Relaxed structures from a DFT study of CO adsorbed on Mo/Si-terminated tetragonal MoSi2(110)

They can include metastable forms and reference structures, such as a clean host or a free molecule. Learned potentials proposed many of the starting structures, and made any amorphous part.

A slab (CMo28OSi56), relaxed in rev-vdW-DF2 with the first 42 atoms held:
86
Lattice="12.0174 0 0 -6.0044 10.4182 0 0 0 22.5" pbc="T T F"
Si 10.746 0.245 6
Mo 8.155 0.744 6
Si 5.564 1.243 6
Si 3.021 1.733 6
Mo 0.43 2.232 6
Si 9.857 2.732 6
Si 7.314 3.222 6
Mo 4.723 3.721 6
Si 2.132 4.22 6
Si -0.411 4.71 6
Mo -3.002 5.209 6
Si 6.424 5.708 6
Si 3.881 6.198 6
Mo 1.29 6.697 6
Si -1.301 7.197 6
Si -3.844 7.686 6
Mo 5.583 8.186 6
Si 2.992 8.685 6
Si 0.449 9.175 6
Mo -2.142 9.674 6
Si -4.733 10.173 6
Mo 0 0 8.274
Si 9.426 0.499 8.274
Si 6.884 0.989 8.274
Mo 4.293 1.488 8.274
Si 1.702 1.988 8.274
Si -0.841 2.477 8.274
Mo 8.585 2.977 8.274
Si 5.994 3.476 8.274
Si 3.451 3.966 8.274
Mo 0.86 4.465 8.274
Si -1.731 4.964 8.274
Si 7.744 5.454 8.274
Mo 5.153 5.953 8.274
Si 2.562 6.452 8.274
Si 0.019 6.942 8.274
Mo -2.572 7.441 8.274
Si 6.854 7.941 8.274
Si 4.312 8.431 8.274
Mo 1.721 8.93 8.274
Si -0.871 9.429 8.274
Si -3.413 9.919 8.274
Mo 8.16 0.743 10.517
Si 5.582 1.24 10.546
Si 3.003 1.736 10.546
Mo 0.425 2.233 10.517
Mo 4.719 3.704 10.539
Mo -3.003 5.21 10.515
Mo 1.29 6.697 10.512
Mo 5.583 8.184 10.515
Mo -2.138 9.691 10.539
Si 10.746 0.243 10.569
Si 9.857 2.733 10.569
Si 7.315 3.222 10.575
Si 2.13 4.22 10.575
Si -0.412 4.712 10.568
Si 6.424 5.707 10.569
Si 3.881 6.196 10.568
Si -1.301 7.198 10.568
Si -3.843 7.687 10.569
Si 2.993 8.682 10.568
Si 0.451 9.174 10.575
Si -4.735 10.172 10.575
Mo 8.585 2.979 12.723
Mo 0.857 4.468 12.724
Mo 5.15 5.947 12.721
Mo -2.57 7.447 12.721
Mo 1.724 8.925 12.723
Mo 6.013 10.415 12.723
Si 9.404 0.504 12.828
Si 6.918 0.983 12.831
Mo 4.293 1.488 12.773
Si 1.667 1.993 12.831
Si -0.819 2.472 12.828
Si 5.979 3.493 12.841
Si 3.469 3.976 12.847
Si -1.757 4.967 12.822
Si 7.776 5.455 12.826
Si 2.536 6.453 12.817
Si 0.044 6.94 12.817
Si 6.822 7.939 12.826
Si 4.337 8.427 12.822
Si -0.889 9.418 12.846
Si -3.399 9.901 12.841
C 4.298 1.483 14.793
O 4.304 1.48 15.953

A slab (CMo28OSi56), relaxed in rev-vdW-DF2 with the first 42 atoms held:
86
Lattice="12.0174 0 0 -6.0044 10.4182 0 0 0 22.5" pbc="T T F"
Si 10.746 0.245 6
Mo 8.155 0.744 6
Si 5.564 1.243 6
Si 3.021 1.733 6
Mo 0.43 2.232 6
Si 9.857 2.732 6
Si 7.314 3.222 6
Mo 4.723 3.721 6
Si 2.132 4.22 6
Si -0.411 4.71 6
Mo -3.002 5.209 6
Si 6.424 5.708 6
Si 3.881 6.198 6
Mo 1.29 6.697 6
Si -1.301 7.197 6
Si -3.844 7.686 6
Mo 5.583 8.186 6
Si 2.992 8.685 6
Si 0.449 9.175 6
Mo -2.142 9.674 6
Si -4.733 10.173 6
Mo 0 0 8.274
Si 9.426 0.499 8.274
Si 6.884 0.989 8.274
Mo 4.293 1.488 8.274
Si 1.702 1.988 8.274
Si -0.841 2.477 8.274
Mo 8.585 2.977 8.274
Si 5.994 3.476 8.274
Si 3.451 3.966 8.274
Mo 0.86 4.465 8.274
Si -1.731 4.964 8.274
Si 7.744 5.454 8.274
Mo 5.153 5.953 8.274
Si 2.562 6.452 8.274
Si 0.019 6.942 8.274
Mo -2.572 7.441 8.274
Si 6.854 7.941 8.274
Si 4.312 8.431 8.274
Mo 1.721 8.93 8.274
Si -0.871 9.429 8.274
Si -3.413 9.919 8.274
Mo 8.156 0.743 10.515
Mo 0.434 2.249 10.539
Mo 4.728 3.72 10.517
Si 2.15 4.217 10.546
Si -0.429 4.713 10.546
Mo 9.01 5.21 10.517
Mo 1.286 6.68 10.539
Mo 5.583 8.187 10.515
Mo -2.142 9.674 10.512
Si 10.746 0.246 10.569
Si 5.565 1.241 10.568
Si 3.023 1.733 10.575
Si 9.855 2.731 10.575
Si 7.314 3.22 10.569
Si 6.424 5.71 10.569
Si 3.883 6.199 10.575
Si -1.302 7.197 10.575
Si -3.845 7.689 10.568
Si 2.992 8.684 10.569
Si 0.449 9.173 10.568
Si -4.733 10.175 10.568
Mo 0.003 0.006 12.721
Mo 4.296 1.484 12.723
Mo 8.585 2.974 12.723
Mo 5.153 5.956 12.723
Mo -2.575 7.446 12.723
Mo 1.718 8.924 12.721
Si 9.394 0.498 12.826
Si 6.91 0.986 12.822
Si 1.683 1.977 12.847
Si -0.826 2.46 12.841
Si 5.972 3.481 12.828
Si 3.486 3.959 12.831
Mo 0.86 4.465 12.774
Si -1.765 4.97 12.831
Si 7.767 5.449 12.828
Si 2.547 6.47 12.841
Si 0.037 6.953 12.847
Si 6.828 7.944 12.822
Si 4.344 8.432 12.826
Si -0.896 9.431 12.817
Si -3.387 9.917 12.817
C 0.861 4.466 14.793
O 0.861 4.467 15.953

A slab (CMo28OSi56), relaxed in rev-vdW-DF2 with the first 42 atoms held:
86
Lattice="12.0174 0 0 -6.0044 10.4182 0 0 0 22.5" pbc="T T F"
Si 10.746 0.245 6
Mo 8.155 0.744 6
Si 5.564 1.243 6
Si 3.021 1.733 6
Mo 0.43 2.232 6
Si 9.857 2.732 6
Si 7.314 3.222 6
Mo 4.723 3.721 6
Si 2.132 4.22 6
Si -0.411 4.71 6
Mo -3.002 5.209 6
Si 6.424 5.708 6
Si 3.881 6.198 6
Mo 1.29 6.697 6
Si -1.301 7.197 6
Si -3.844 7.686 6
Mo 5.583 8.186 6
Si 2.992 8.685 6
Si 0.449 9.175 6
Mo -2.142 9.674 6
Si -4.733 10.173 6
Mo 0 0 8.274
Si 9.426 0.499 8.274
Si 6.884 0.989 8.274
Mo 4.293 1.488 8.274
Si 1.702 1.988 8.274
Si -0.841 2.477 8.274
Mo 8.585 2.977 8.274
Si 5.994 3.476 8.274
Si 3.451 3.966 8.274
Mo 0.86 4.465 8.274
Si -1.731 4.964 8.274
Si 7.744 5.454 8.274
Mo 5.153 5.953 8.274
Si 2.562 6.452 8.274
Si 0.019 6.942 8.274
Mo -2.572 7.441 8.274
Si 6.854 7.941 8.274
Si 4.312 8.431 8.274
Mo 1.721 8.93 8.274
Si -0.871 9.429 8.274
Si -3.413 9.919 8.274
Mo 8.157 0.746 10.515
Mo 4.725 3.72 10.516
Mo -3.003 5.21 10.513
Mo 1.293 6.708 10.509
Mo 5.582 8.168 10.501
Mo -2.146 9.672 10.513
Si 10.743 0.234 10.578
Si 5.565 1.241 10.564
Si 3.024 1.737 10.557
Mo 0.431 2.24 10.583
Si 9.853 2.74 10.557
Si 7.31 3.222 10.565
Si 2.142 4.231 10.596
Si -0.416 4.725 10.594
Si 6.425 5.705 10.562
Si 3.875 6.199 10.567
Si -1.293 7.198 10.565
Si -3.843 7.683 10.557
Si 2.998 8.687 10.551
Si 0.445 9.183 10.554
Si -4.736 10.16 10.577
Mo 4.292 1.481 12.713
Mo 8.578 2.986 12.714
Mo 5.156 5.945 12.711
Mo -2.565 7.435 12.711
Mo 1.72 8.953 12.693
Mo 5.995 10.326 12.724
Si 9.395 0.474 12.842
Si 6.898 0.996 12.815
Si 5.966 3.464 12.83
Si 3.51 3.96 12.839
Mo 0.88 4.562 12.8
Si -1.786 4.976 12.832
Si 7.765 5.457 12.819
Si 2.535 6.494 12.827
Si 0.055 6.975 12.821
Si 6.851 7.919 12.79
Si 4.308 8.403 12.791
Si -0.883 9.428 12.807
Si -3.392 9.875 12.838
Si 1.772 1.871 12.869
Si -0.956 2.396 12.869
C 0.524 2.749 14.029
O 0.714 3.725 14.85
